Relaxed point defects in ZnAsCa2GaO3 (P4/nmm)

Each is one defect in a periodic cell, named by the atoms that it adds and removes. Nearby atoms may have rearranged, and its site needn't be the most stable one. Unless it was free, the lattice is the bulk crystal's, which may come from another functional.

One As vacancy (As15Ca32Ga16O48Zn16, charge +1), loosely relaxed in r2SCAN:
127
Lattice="7.6965 7.6965 0 -7.6965 7.6965 0 0 0 15.4923" pbc="T T T"
Zn -0.8 0.963 0.024
Zn 0.962 2.762 0.04
Zn -4.813 4.817 0.006
Zn -0.96 4.804 0.006
Zn 2.883 4.804 0.005
Zn -6.731 6.857 0.041
Zn -4.97 8.657 0.025
Zn -0.985 8.657 0
Zn 2.908 8.659 0
Zn -0.959 12.513 0.005
As 0.961 4.722 1.602
As -2.883 4.812 1.598
As 4.81 4.815 1.601
As -3.008 8.659 1.601
As 0.964 8.661 1.609
As 4.933 8.654 1.598
As 0.96 12.59 1.602
Ca -0.995 2.921 3.146
Ca 2.918 2.921 3.145
Ca -4.779 6.702 3.147
Ca -0.975 6.733 3.142
Ca 2.898 6.732 3.142
Ca -0.975 10.587 3.143
Ca 2.897 10.588 3.142
Ca -0.993 14.398 3.146
O -0.944 0.964 4.503
O 0.962 2.876 4.501
O -6.736 6.748 4.501
O -4.829 8.659 4.499
O -2.888 2.888 4.594
O -0.965 4.817 4.597
O 2.886 4.819 4.595
O -2.886 6.734 4.599
O 0.959 6.731 4.586
O 4.811 6.734 4.597
O -0.972 8.661 4.589
O 2.896 8.658 4.586
O -2.889 10.585 4.595
O 0.962 10.589 4.587
O -0.965 12.501 4.595
O 2.886 12.503 4.595
Ga 0.963 0.964 4.922
Ga -2.888 4.811 4.932
Ga 0.961 4.797 4.924
Ga 4.81 4.811 4.932
Ga -2.909 8.66 4.922
Ga 0.962 8.66 4.927
Ga 4.832 8.66 4.922
Ga 0.961 12.524 4.924
Ca -0.98 2.906 6.499
Ca 2.907 2.905 6.5
Ca -4.794 6.722 6.498
Ca -0.956 6.741 6.476
Ca 2.885 6.741 6.476
Ca -0.964 10.585 6.477
Ca 2.892 10.583 6.477
Ca -0.974 14.415 6.499
O 0.958 0.967 6.772
O 0.965 4.745 6.785
O -2.894 4.811 6.792
O 4.805 4.815 6.792
O -2.949 8.654 6.783
O 0.957 8.662 6.789
O 4.872 8.657 6.783
O 0.963 12.563 6.785
O -0.975 2.898 8.701
O -4.791 6.724 8.7
O -0.961 6.737 8.696
O 2.889 6.742 8.697
O 6.721 6.723 8.701
O -4.792 10.591 8.701
O -0.96 10.574 8.697
O 2.887 10.572 8.696
Ca 0.957 0.957 9.013
Ca -2.891 4.804 9.019
Ca 0.961 4.795 9.014
Ca -2.901 8.655 9.011
Ca 0.958 8.653 9.01
Ca 4.819 8.655 9.012
Ca -2.891 12.5 9.016
Ca 0.96 12.513 9.014
Ga -0.966 2.887 10.562
Ga -4.807 6.728 10.561
Ga -0.962 6.735 10.562
Ga 2.885 6.735 10.563
Ga -4.807 10.584 10.561
Ga -0.962 10.576 10.562
Ga 2.885 10.576 10.562
Ga -0.965 14.426 10.562
O -0.958 0.96 10.891
O -2.886 2.887 10.914
O 0.962 2.884 10.881
O -0.962 4.81 10.909
O 2.888 4.81 10.909
O -6.734 6.733 10.881
O -2.887 6.73 10.913
O 0.962 6.731 10.902
O 4.811 6.728 10.912
O -4.814 8.656 10.889
O -0.966 8.656 10.91
O 2.89 8.656 10.911
O -2.886 10.584 10.913
O 0.962 10.582 10.902
O -0.964 12.502 10.906
O 2.886 12.502 10.908
Ca -6.734 8.656 12.343
Ca 0.961 8.656 12.347
Ca -2.886 4.809 12.352
Ca 0.963 4.804 12.355
Ca -2.893 8.657 12.353
Ca 4.818 8.655 12.353
Ca -2.886 12.505 12.355
Ca 0.96 12.509 12.354
As -0.942 2.883 13.896
As 2.86 2.872 13.899
As -4.83 6.742 13.895
As -0.969 6.722 13.9
As 2.889 6.735 13.904
As -0.961 10.583 13.902
As 2.888 10.587 13.901
As -0.939 14.444 13.899
Zn -2.874 2.877 15.482
Zn -2.9 6.744 15.483
Zn 0.961 6.717 15.476
Zn 4.823 6.744 15.481
Zn -2.899 10.574 15.483
Zn 0.962 10.6 15.476

One Ca vacancy (As16Ca31Ga16O48Zn16, charge -2), relaxed in r2SCAN:
127
Lattice="7.6965 7.6965 0 -7.6965 7.6965 0 0 0 15.4923" pbc="T T T"
Zn -0.957 0.963 0.02
Zn 0.96 2.883 0.005
Zn -4.81 4.812 0.007
Zn 2.885 4.812 0.008
Zn -2.886 6.735 0
Zn 4.814 6.74 0
Zn -4.819 8.657 0.004
Zn -0.955 8.656 0.017
Zn 2.892 8.658 0.014
Zn 0.964 10.576 0.021
As -2.872 4.802 1.611
As 0.956 4.83 1.614
As 0.973 8.641 1.64
As -6.733 8.656 1.626
As -2.877 8.665 1.607
As 4.803 8.665 1.631
As -2.879 12.502 1.606
As 0.95 12.502 1.612
Ca 2.886 2.897 3.127
Ca -4.807 6.699 3.129
Ca -0.98 10.559 3.147
Ca -0.961 2.913 3.168
Ca -0.933 6.749 3.168
Ca 6.706 6.714 3.158
Ca 2.896 6.775 3.181
Ca 2.916 10.574 3.166
O -0.953 0.956 4.475
O 0.964 2.897 4.537
O 2.882 4.832 4.479
O -2.878 6.734 4.469
O -4.816 8.637 4.51
O 0.959 10.578 4.473
O -0.928 4.862 4.646
O 4.797 6.744 4.613
O -0.968 8.65 4.638
O -2.907 10.556 4.611
O -0.993 12.471 4.609
O 2.887 12.48 4.587
O 0.947 14.389 4.573
O -2.848 2.907 4.653
O 1.005 6.773 4.727
O 2.926 8.703 4.739
Ga -6.718 8.651 4.838
Ga -2.883 4.818 4.949
Ga 4.799 4.798 4.933
Ga -2.912 8.648 4.915
Ga 0.951 12.496 4.893
Ga 0.977 4.8 4.952
Ga 0.964 8.684 4.996
Ga 4.852 8.667 5.001
Ca 2.836 2.859 6.548
Ca 2.931 6.54 6.489
Ca -1.165 6.75 6.488
Ca -4.808 6.798 6.546
Ca -0.885 10.625 6.5
Ca 2.744 10.654 6.493
Ca -0.783 2.692 6.572
Ca 6.879 6.907 6.563
O 0.912 0.961 6.685
O 1.176 4.691 6.808
O 4.595 4.791 6.769
O -2.944 5.087 6.772
O -2.965 8.473 6.783
O 5.157 8.635 6.841
O 0.9 8.991 6.826
O 0.952 12.344 6.762
O -1.08 3.284 8.672
O -4.832 6.367 8.692
O -0.76 6.772 8.681
O 2.836 6.993 8.664
O -4.46 10.597 8.693
O -1.159 10.556 8.715
O 3.06 10.57 8.698
O -1.019 14.009 8.669
Ca -2.976 4.782 8.982
Ca 0.808 4.849 9.014
Ca 0.951 8.604 9.017
Ca 4.68 8.704 9.022
Ca -2.903 8.797 9.018
Ca -2.83 12.404 8.988
Ca 0.944 12.592 9.006
Ga 2.835 2.842 10.48
Ga -0.937 2.877 10.466
Ga -0.979 6.747 10.547
Ga 2.895 6.743 10.521
Ga -4.876 6.754 10.485
Ga -0.946 14.445 10.457
Ga -0.995 10.587 10.584
Ga 2.896 10.61 10.57
O 2.873 4.825 10.802
O -2.902 6.731 10.808
O 6.65 8.659 10.8
O 0.95 10.563 10.784
O -2.847 2.915 10.934
O 0.956 2.962 10.901
O 4.808 6.74 10.872
O 0.989 6.783 10.919
O -4.775 8.629 10.916
O -0.972 8.657 10.932
O 2.916 8.698 10.949
O 0.925 14.345 10.949
O -0.925 4.863 10.973
O -2.921 10.563 11.013
O -0.987 12.473 10.994
O 2.876 12.487 11.007
Ca 0.926 0.956 12.141
Ca -2.867 4.827 12.316
Ca 0.982 4.844 12.327
Ca 4.78 4.815 12.31
Ca -2.907 8.638 12.341
Ca 0.975 8.669 12.328
Ca 4.83 8.669 12.327
Ca 0.941 12.486 12.351
As -0.95 2.883 13.893
As 2.863 2.891 13.89
As -4.81 6.733 13.897
As -0.961 6.746 13.893
As 2.891 6.738 13.895
As 6.728 6.743 13.896
As -0.947 10.571 13.899
As 2.882 10.579 13.902
Zn -2.877 2.884 15.484
Zn -0.956 4.811 15.485
Zn 0.965 6.739 15.486
Zn -2.893 10.58 15.465
Zn -0.962 12.508 15.484
Zn 0.957 14.434 15.486

One Zn vacancy (As16Ca32Ga16O48Zn15, charge -2), relaxed in r2SCAN:
127
Lattice="7.6965 7.6965 0 -7.6965 7.6965 0 0 0 15.4923" pbc="T T T"
Zn -0.962 4.81 0.004
Zn 2.886 8.658 0.004
Zn -0.962 12.507 0.004
Zn -0.91 0.962 0.087
Zn -1.013 8.659 0.086
As -2.902 4.83 1.581
As 0.979 4.793 1.58
As 4.794 4.793 1.58
As 0.981 8.659 1.613
As 4.791 8.659 1.614
As 0.978 12.526 1.581
As -6.69 8.659 1.674
As -2.93 8.658 1.674
Ca -0.952 2.876 3.109
Ca -4.81 6.75 3.102
Ca -0.972 6.749 3.11
Ca 2.886 6.72 3.116
Ca 6.744 6.748 3.109
Ca -4.811 10.572 3.102
Ca -0.972 10.572 3.11
Ca 2.886 10.601 3.116
O -2.887 2.888 4.59
O 0.96 2.893 4.612
O -4.81 4.813 4.608
O -0.962 4.812 4.588
O 2.886 4.812 4.608
O -2.885 6.732 4.613
O 0.962 6.738 4.59
O 4.809 6.737 4.592
O -4.811 8.661 4.638
O -0.952 8.661 4.634
O 2.886 8.661 4.592
O 6.724 8.66 4.632
O -2.885 10.59 4.609
O 0.963 10.584 4.59
O -0.963 12.509 4.588
O 0.96 14.428 4.61
Ga 0.957 0.964 4.918
Ga -2.884 4.809 4.927
Ga 0.961 4.817 4.927
Ga 4.812 4.816 4.927
Ga -2.881 8.661 4.918
Ga 0.969 8.661 4.926
Ga 4.804 8.661 4.926
Ga 0.961 12.505 4.926
Ca -0.956 2.887 6.468
Ca -0.961 6.743 6.468
Ca 2.888 6.745 6.472
Ca 6.742 6.744 6.468
Ca -4.808 6.754 6.459
Ca -4.806 10.574 6.459
Ca -0.963 10.585 6.468
Ca 2.89 10.582 6.472
O 0.954 0.961 6.797
O -2.878 4.795 6.797
O 0.948 4.827 6.797
O 4.817 4.822 6.797
O -2.886 8.661 6.797
O 0.983 8.659 6.794
O 4.786 8.661 6.794
O 0.948 12.494 6.797
O -0.964 2.888 8.695
O -4.806 6.738 8.691
O -0.951 6.734 8.694
O 6.726 6.732 8.695
O 2.892 6.772 8.693
O 2.889 10.544 8.693
O -4.811 10.578 8.691
O -0.948 10.584 8.694
Ca -2.893 4.806 9.024
Ca 0.96 4.803 9.024
Ca 4.804 4.806 9.024
Ca -6.724 8.654 9.028
Ca -2.903 8.653 9.028
Ca 0.959 8.654 9.014
Ca 4.806 8.653 9.014
Ca 0.961 12.503 9.024
Ga -0.961 2.883 10.565
Ga 2.885 2.891 10.571
Ga -4.81 6.726 10.571
Ga -0.963 6.734 10.565
Ga 2.886 6.745 10.562
Ga -0.963 10.579 10.565
Ga 2.886 10.568 10.562
Ga -0.961 14.43 10.565
O 2.886 4.825 10.846
O 2.887 12.488 10.846
O -0.953 0.96 10.897
O 0.961 2.89 10.88
O -0.961 4.809 10.898
O -2.885 6.727 10.877
O 0.96 6.738 10.893
O 4.813 6.737 10.894
O -4.81 8.657 10.866
O -0.971 8.657 10.898
O 2.887 8.657 10.914
O -2.885 10.587 10.875
O 0.96 10.576 10.893
O 4.813 10.576 10.892
O -0.962 12.505 10.899
O 0.961 14.423 10.876
Ca -2.897 4.811 12.375
Ca 0.973 4.807 12.376
Ca 4.799 4.807 12.376
Ca -6.711 8.656 12.394
Ca -2.91 8.657 12.394
Ca 0.941 8.657 12.376
Ca 4.832 8.657 12.375
Ca 0.974 12.507 12.376
As -4.81 6.749 13.813
As -4.811 10.568 13.812
As -0.936 2.869 13.914
As -0.99 6.75 13.913
As 2.886 6.757 13.876
As -0.989 10.566 13.913
As 2.886 10.558 13.876
As -0.936 14.447 13.913
Zn -4.81 4.838 15.429
Zn 2.886 4.782 15.429
Zn 1.123 2.734 15.485
Zn -2.878 2.89 15.485
Zn 0.953 6.732 15.484
Zn 4.819 6.732 15.485
Zn -6.574 6.887 15.486
Zn -3.048 6.887 15.487
Zn -3.047 10.43 15.486
Zn 0.953 10.586 15.484

One Ga vacancy (As16Ca32Ga15O48Zn16, charge -3), loosely relaxed in r2SCAN:
127
Lattice="7.6965 7.6965 0 -7.6965 7.6965 0 0 0 15.4923" pbc="T T T"
Zn -4.806 4.816 0.003
Zn -0.965 4.805 0.003
Zn 2.89 4.805 0.003
Zn -0.965 12.512 0.003
As 0.963 8.66 1.53
As 0.962 0.962 1.584
As -2.886 4.81 1.577
As 0.963 4.801 1.568
As 4.811 4.811 1.577
As -2.895 8.659 1.57
As 4.821 8.659 1.572
As 0.962 12.517 1.568
Ca -0.98 6.718 3.13
Ca 2.905 6.718 3.13
Ca -0.98 10.602 3.129
Ca 2.905 10.601 3.129
Ca -0.886 2.813 3.302
Ca 2.81 2.812 3.301
Ca -4.884 6.81 3.302
Ca 6.808 6.809 3.303
O 0.961 6.76 4.482
O -0.938 8.661 4.483
O 2.862 8.658 4.485
O 0.963 10.56 4.48
O -0.977 4.845 4.57
O 2.901 4.847 4.568
O -2.851 6.72 4.567
O 4.777 6.719 4.569
O -2.855 10.599 4.562
O 4.778 10.599 4.565
O -0.978 12.472 4.572
O 2.903 12.474 4.567
O 0.963 3.032 4.71
O -4.665 8.659 4.711
O 6.59 8.66 4.712
O 0.962 14.287 4.708
Ga 0.962 8.661 4.91
Ga -2.885 4.812 4.963
Ga 4.81 4.81 4.963
Ga 0.963 4.884 4.952
Ga -2.814 8.66 4.952
Ga 4.738 8.66 4.954
Ga 0.963 12.435 4.952
Ca -0.683 2.612 6.399
Ca -5.088 7.014 6.399
Ca -5.084 10.307 6.4
Ca -0.68 14.711 6.399
Ca -1 6.696 6.494
Ca 2.931 6.691 6.494
Ca -1.004 10.625 6.495
Ca 2.935 10.63 6.495
O -2.892 4.807 6.812
O 4.803 4.802 6.812
O 0.964 5.056 6.815
O -2.636 8.662 6.815
O 0.954 8.658 6.77
O 4.562 8.66 6.817
O 0.967 12.262 6.815
O 0.962 0.963 6.977
O -0.943 2.877 8.693
O -0.96 6.73 8.721
O 2.892 6.732 8.721
O -4.818 6.752 8.693
O -4.821 10.563 8.694
O -0.955 10.585 8.722
O 2.89 10.582 8.722
O -0.945 14.437 8.691
Ca -2.888 4.807 8.967
Ca 0.956 4.834 8.989
Ca 4.807 4.807 8.967
Ca -2.865 8.654 8.99
Ca 0.958 8.656 8.969
Ca 4.777 8.654 8.99
Ca 0.956 12.472 8.99
Ca -6.732 8.656 9.115
Ga -0.961 2.884 10.549
Ga -4.81 6.732 10.55
Ga -0.961 14.429 10.548
Ga -0.964 6.731 10.576
Ga 2.888 6.73 10.575
Ga -4.811 10.58 10.55
Ga -0.963 10.583 10.577
Ga 2.888 10.583 10.576
O -0.957 0.96 10.918
O -2.882 2.881 10.897
O 0.963 2.882 10.92
O -4.811 4.811 10.902
O -0.959 4.806 10.902
O 2.885 4.806 10.901
O -6.733 6.735 10.917
O -2.888 6.736 10.899
O 0.963 6.731 10.902
O 4.814 6.735 10.898
O -4.814 8.656 10.923
O -0.962 8.657 10.905
O 2.888 8.657 10.906
O -2.888 10.578 10.896
O 0.963 10.583 10.905
O -0.959 12.507 10.904
Ca -2.885 4.808 12.339
Ca 0.963 4.8 12.349
Ca -2.895 8.657 12.348
Ca 0.963 8.657 12.345
Ca 4.821 8.657 12.347
Ca -2.885 12.506 12.339
Ca 0.963 12.515 12.349
Ca -6.734 8.656 12.377
As -0.97 6.729 13.843
As 2.894 6.728 13.842
As -0.97 10.588 13.843
As 2.894 10.588 13.843
As -0.964 2.885 13.855
As -4.808 6.734 13.854
As 6.732 6.734 13.854
As -4.809 10.582 13.855
Zn 0.962 6.727 15.442
Zn 0.962 10.591 15.443
Zn -0.96 0.962 15.489
Zn -2.88 2.89 15.481
Zn 0.962 2.883 15.469
Zn -6.734 6.738 15.468
Zn -2.892 6.731 15.481
Zn 4.816 6.731 15.481
Zn -4.812 8.659 15.489
Zn -0.971 8.659 15.464
Zn 2.897 8.658 15.465
Zn -2.892 10.587 15.481

One interstitial O atom (As16Ca32Ga16O49Zn16, charge -2), loosely relaxed in r2SCAN:
129
Lattice="7.6965 7.6965 0 -7.6965 7.6965 0 0 0 15.4923" pbc="T T T"
As 0.958 0.971 1.522
As 0.959 8.655 1.55
As 0.96 12.501 1.53
As -2.905 4.783 1.564
As 0.959 4.811 1.552
As -2.906 8.686 1.565
As 4.827 8.687 1.563
As -2.871 12.483 1.568
Ca -4.785 6.73 3.091
Ca -1.003 6.73 3.081
Ca 2.919 6.73 3.082
Ca 6.703 6.729 3.093
Ca -0.909 2.823 3.199
Ca 2.823 2.823 3.201
Ca -0.905 10.646 3.197
Ca 2.825 10.646 3.198
O 0.96 14.428 4.093
O 0.956 2.995 4.458
O -0.997 4.829 4.519
O 2.913 4.827 4.516
O -2.898 6.732 4.467
O 0.958 6.731 4.47
O 4.812 6.731 4.467
O -0.989 8.635 4.499
O 2.908 8.636 4.499
O 0.96 10.473 4.459
O -2.888 10.582 4.669
O 4.807 10.583 4.675
O -4.832 4.85 4.79
Ga 0.958 4.838 4.808
O -4.829 8.616 4.809
Ga 0.959 8.628 4.809
O 6.745 8.613 4.807
O -0.947 12.546 4.792
Ga -2.881 4.82 4.949
Ga 4.796 4.818 4.946
Ga -2.868 8.65 4.936
Ga 4.786 8.65 4.937
Ga -6.74 8.239 5.323
Ga 0.959 12.855 5.309
Ca -0.809 3.008 6.42
Ca 2.726 3.01 6.422
Ca -0.818 10.441 6.437
Ca 2.736 10.438 6.438
Ca -0.898 6.732 6.477
Ca 2.815 6.732 6.478
Ca -4.376 6.761 6.536
Ca 6.293 6.756 6.536
O 0.958 14.366 6.578
O 0.957 4.857 6.714
O 0.958 8.582 6.717
O 0.957 1.653 6.839
O -2.685 5.047 6.801
O 4.598 5.045 6.798
O -2.664 8.437 6.788
O 4.581 8.435 6.788
O 0.96 11.755 6.857
O -1.303 10.568 8.638
O 3.221 10.565 8.639
O -1.155 2.89 8.683
O -0.703 6.706 8.716
O 2.624 6.707 8.718
O -4.8 6.868 8.706
O 6.713 6.856 8.707
O -4.627 10.585 8.684
Ca 0.958 13.015 8.661
Ca 0.956 0.962 8.916
Ca -2.833 4.674 8.989
Ca 0.959 4.92 8.981
Ca 0.957 8.501 8.976
Ca -2.899 8.782 8.983
Ca 4.816 8.779 8.983
Ca -2.95 12.373 8.987
Ga -0.953 10.624 10.455
Ga 2.869 10.624 10.457
Ga -0.981 2.886 10.552
Ga -0.946 6.745 10.562
Ga 2.86 6.744 10.564
Ga -4.768 6.769 10.559
Ga 6.683 6.766 10.56
Ga -4.802 10.582 10.553
O 0.956 2.847 10.76
O -4.796 4.846 10.831
O -6.739 6.789 10.824
O -0.947 8.687 10.828
O 2.864 8.685 10.828
O 0.959 10.586 10.763
O -0.983 12.54 10.837
O -0.938 4.804 10.873
O 2.852 4.803 10.877
O -2.844 6.742 10.863
O 4.759 6.739 10.865
O -4.771 8.676 10.936
O 6.684 8.675 10.933
O -2.903 2.916 10.963
O 0.957 6.748 11.033
O -2.879 10.614 10.961
Ca 0.96 12.531 12.198
Ca 0.957 0.966 12.297
Ca -2.885 4.818 12.325
Ca 0.957 4.797 12.333
Ca 4.8 4.817 12.326
Ca -2.845 8.692 12.327
Ca 0.96 8.705 12.309
Ca 4.759 8.689 12.328
As -0.955 2.909 13.825
As 2.873 2.908 13.828
As -4.804 6.739 13.815
As 6.722 6.738 13.816
As -0.947 10.586 13.82
As 2.867 10.587 13.819
As -0.978 6.744 13.859
As 2.9 6.74 13.86
Zn -0.96 0.972 15.427
Zn 0.959 2.886 15.441
Zn 0.961 6.736 15.434
Zn -4.816 8.667 15.428
Zn -2.884 10.587 15.425
Zn 0.961 10.59 15.441
Zn 4.804 10.586 15.421
Zn -0.956 12.506 15.436
Zn 2.876 12.506 15.434
Zn 0.96 14.429 15.43
Zn -0.964 4.808 15.477
Zn 2.885 4.808 15.478
Zn -2.902 6.736 15.474
Zn 4.823 6.736 15.476
Zn -0.962 8.672 15.474
Zn 2.883 8.672 15.472

One interstitial As atom (As17Ca32Ga16O48Zn16, charge +1), loosely relaxed in r2SCAN:
129
Lattice="7.6965 7.6965 0 -7.6965 7.6965 0 0 0 15.4923" pbc="T T T"
Zn 4.831 6.734 0.032
Zn 2.873 8.656 0.008
Zn -0.957 4.808 0.056
Zn 2.883 4.828 0.113
Zn -0.97 12.505 0.06
As -5.146 7.936 1.374
As 4.813 4.816 1.644
As -2.918 4.854 1.619
As 0.947 4.862 1.642
As -2.761 8.726 1.557
As 0.827 8.69 1.557
As 4.851 8.686 1.598
As 1.004 12.571 1.562
As 0.471 1.219 1.768
Ca 2.879 6.76 3.141
Ca 2.837 2.885 3.188
Ca -0.993 6.74 3.211
Ca -0.97 10.608 3.183
Ca 2.872 10.562 3.159
Ca -0.964 14.425 3.209
Ca -1.058 2.988 3.297
Ca -4.775 6.467 3.542
O -4.819 8.604 4.523
O 2.868 8.661 4.477
O -0.999 12.49 4.52
O -0.952 4.835 4.587
O 2.877 4.848 4.613
O 4.815 6.747 4.591
O 0.939 6.755 4.579
O -2.939 10.581 4.588
O 0.972 10.595 4.572
O 0.976 2.901 4.682
O -0.99 8.69 4.703
O 4.754 10.592 4.659
O 0.916 14.393 4.73
O -2.858 6.703 4.787
O -0.981 0.993 4.896
Ga 0.98 4.835 4.939
Ga 4.779 4.814 4.921
Ga 0.943 8.666 4.937
Ga 0.951 0.966 4.993
Ga -2.906 8.673 4.982
Ga 4.785 8.65 4.999
Ga 0.898 12.461 5.089
O 2.878 12.474 5.084
Ga -2.856 4.769 5.152
Ca -0.823 2.996 6.546
Ca -0.879 6.609 6.512
Ca 2.851 6.811 6.514
Ca 2.852 10.371 6.503
Ca -4.807 10.534 6.525
Ca -1.087 10.672 6.533
Ca -1.044 14.278 6.507
Ca -4.807 6.97 6.575
O 0.877 4.864 6.808
O 1.158 8.626 6.785
O 4.481 8.589 6.831
O -6.44 8.715 6.839
O -3.111 8.757 6.836
O -2.782 12.494 6.788
O -2.447 4.752 6.941
O 0.519 12.423 6.887
O -0.892 2.541 8.689
O 2.901 3.161 8.712
O -4.845 6.466 8.702
O 2.902 6.531 8.718
O -0.871 7.025 8.675
O 6.71 6.952 8.697
O -0.984 10.332 8.714
O 2.839 10.745 8.681
Ca 0.852 0.906 9.018
Ca -3.043 4.77 9.047
Ca 1.14 4.836 9.021
Ca 4.675 4.822 9.015
Ca 4.946 8.635 9.003
Ca -2.716 8.653 9.023
Ca 0.852 8.69 8.992
Ca 1.069 12.468 9.02
Ga -0.925 2.848 10.518
Ga -0.921 6.726 10.508
Ga 2.888 10.546 10.536
Ga -4.799 10.575 10.549
Ga -4.797 6.699 10.566
Ga 2.899 6.735 10.568
Ga -0.963 10.566 10.561
Ga -0.96 14.42 10.55
O -0.923 4.784 10.702
O -2.846 6.703 10.781
O -4.79 8.636 10.762
O 2.894 8.65 10.846
O 4.837 10.546 10.81
O -0.963 12.495 10.778
O 0.985 2.861 10.906
O 0.98 6.724 10.908
O 4.82 6.733 10.903
O -2.884 10.566 10.901
O 0.959 10.562 10.875
O 2.907 12.45 10.943
O 0.967 14.403 10.877
O 2.899 4.813 10.995
O -0.942 8.644 11.001
O 6.753 8.634 11.02
Ca -2.815 4.745 12.242
Ca 0.964 4.806 12.304
Ca -6.727 8.636 12.294
Ca -2.846 8.627 12.26
Ca 0.981 8.642 12.336
Ca 4.819 8.653 12.334
Ca -2.874 12.508 12.314
Ca 0.969 12.46 12.283
As -4.647 6.53 13.6
As -0.984 2.941 13.841
As 2.849 3.008 13.844
As -0.913 6.66 13.827
As -0.969 10.649 13.819
As 2.925 6.706 13.915
As 2.889 10.547 13.877
As -0.947 14.38 13.863
Zn -4.694 8.587 14.709
Zn -0.931 8.664 15.239
Zn 1.084 14.259 15.196
Zn 6.724 8.651 15.305
Zn -2.817 6.701 15.419
Zn -2.879 10.636 15.436
Zn -2.872 2.891 15.482
Zn 0.909 2.946 15.484
Zn -4.758 4.761 15.471
Zn 0.973 6.734 15.485
Zn 0.945 10.611 15.457

One interstitial As atom (As17Ca32Ga16O48Zn16, charge +3), loosely relaxed in r2SCAN:
129
Lattice="7.6965 7.6965 0 -7.6965 7.6965 0 0 0 15.4923" pbc="T T T"
Zn 2.885 8.683 0.019
Zn 0.985 10.582 0.038
Zn 4.78 10.581 0.038
Zn 2.884 12.489 0.019
As 2.871 2.931 1.005
As 0.969 0.969 1.508
As 0.973 4.813 1.491
As 4.796 4.814 1.5
As -2.895 8.665 1.515
As -2.866 4.83 1.609
As 0.945 8.63 1.606
As 4.826 8.634 1.608
As 0.939 12.53 1.608
Ca -0.975 2.884 3.187
Ca -4.811 6.721 3.187
Ca -0.963 6.735 3.168
Ca 2.885 6.748 3.187
Ca 6.732 6.737 3.168
Ca -0.952 10.581 3.187
Ca 2.884 10.584 3.171
Ca -4.805 10.568 3.609
O -0.963 0.963 4.536
O -0.957 4.808 4.534
O -6.735 6.736 4.537
O -2.889 6.733 4.537
O 0.966 6.732 4.54
O 4.804 6.734 4.54
O -0.963 8.657 4.533
O -0.97 12.507 4.531
O 2.884 8.664 4.603
O 0.96 10.584 4.594
O 4.808 10.583 4.593
O 2.884 12.504 4.608
O 0.935 2.883 4.74
O 2.886 4.832 4.74
O -4.81 8.626 4.762
O -2.857 10.58 4.754
Ga -2.875 4.817 4.936
Ga 0.952 8.651 4.937
Ga 4.819 8.652 4.938
Ga 0.948 12.516 4.936
Ga 0.92 0.922 5.005
Ga 0.926 4.847 5.001
Ga 4.847 4.85 5.002
Ga -2.844 8.616 5.005
Ca -0.965 2.887 6.519
Ca -4.804 6.722 6.514
Ca 2.892 6.748 6.514
Ca -0.947 10.584 6.519
Ca 2.89 10.585 6.457
Ca 2.89 2.896 6.601
Ca -0.957 6.735 6.557
Ca 6.734 6.734 6.557
O 0.852 0.87 6.84
O -2.853 4.838 6.791
O 0.875 4.892 6.838
O 4.89 4.906 6.838
O -2.783 8.553 6.84
O 0.92 8.635 6.792
O 4.837 8.633 6.793
O 0.914 12.533 6.791
O -0.872 2.89 8.716
O -0.951 6.728 8.743
O 2.886 6.675 8.712
O -4.811 6.793 8.712
O -4.799 10.577 8.741
O -1.046 10.586 8.717
O 2.885 10.59 8.652
O -0.96 14.426 8.743
Ca 0.917 0.921 9.034
Ca -2.888 4.812 9.012
Ca 0.916 4.846 9.034
Ca 4.844 4.846 9.035
Ca -2.853 8.619 9.035
Ca 0.951 8.647 9.013
Ca 4.808 8.647 9.014
Ca 0.951 12.509 9.011
Ga 2.883 10.583 10.5
Ga -0.94 2.886 10.566
Ga -0.962 6.732 10.595
Ga 2.884 6.714 10.564
Ga 6.733 6.733 10.594
Ga -4.812 6.752 10.564
Ga -4.811 10.58 10.581
Ga -0.988 10.583 10.567
O -2.886 2.887 10.836
O 2.885 8.661 10.847
O 0.959 10.583 10.842
O -0.96 0.964 10.905
O -0.96 4.806 10.912
O -6.733 6.734 10.905
O -2.889 6.733 10.9
O 0.965 6.734 10.907
O 4.806 6.735 10.903
O -0.966 8.66 10.904
O -0.966 12.504 10.911
O 2.885 12.505 10.856
O 0.976 2.885 11.008
O 2.886 4.799 10.988
O -4.81 8.667 10.993
O -2.9 10.581 11.012
Ca -2.908 4.793 12.285
Ca 0.942 4.832 12.332
Ca 4.83 4.832 12.333
Ca -6.755 8.635 12.333
Ca -2.867 8.634 12.334
Ca 0.977 8.679 12.283
Ca 4.791 8.679 12.28
Ca 0.98 12.489 12.288
As -1.106 2.883 13.786
As -4.809 6.633 13.781
As -0.965 6.731 13.834
As 6.734 6.732 13.833
As 2.888 6.853 13.762
As -0.827 10.58 13.789
As 2.881 10.586 13.902
As 2.884 2.897 13.977
Zn 0.662 2.875 15.29
Zn 2.891 5.15 15.336
Zn -2.591 10.573 15.31
Zn -1.028 4.824 15.425
Zn -2.866 6.668 15.415
Zn 0.946 6.81 15.385
Zn 4.827 6.81 15.395
Zn -4.806 8.344 15.375
Zn -0.905 8.632 15.437
Zn 6.672 8.634 15.435
Zn -0.904 12.525 15.427
Zn 0.943 14.364 15.404
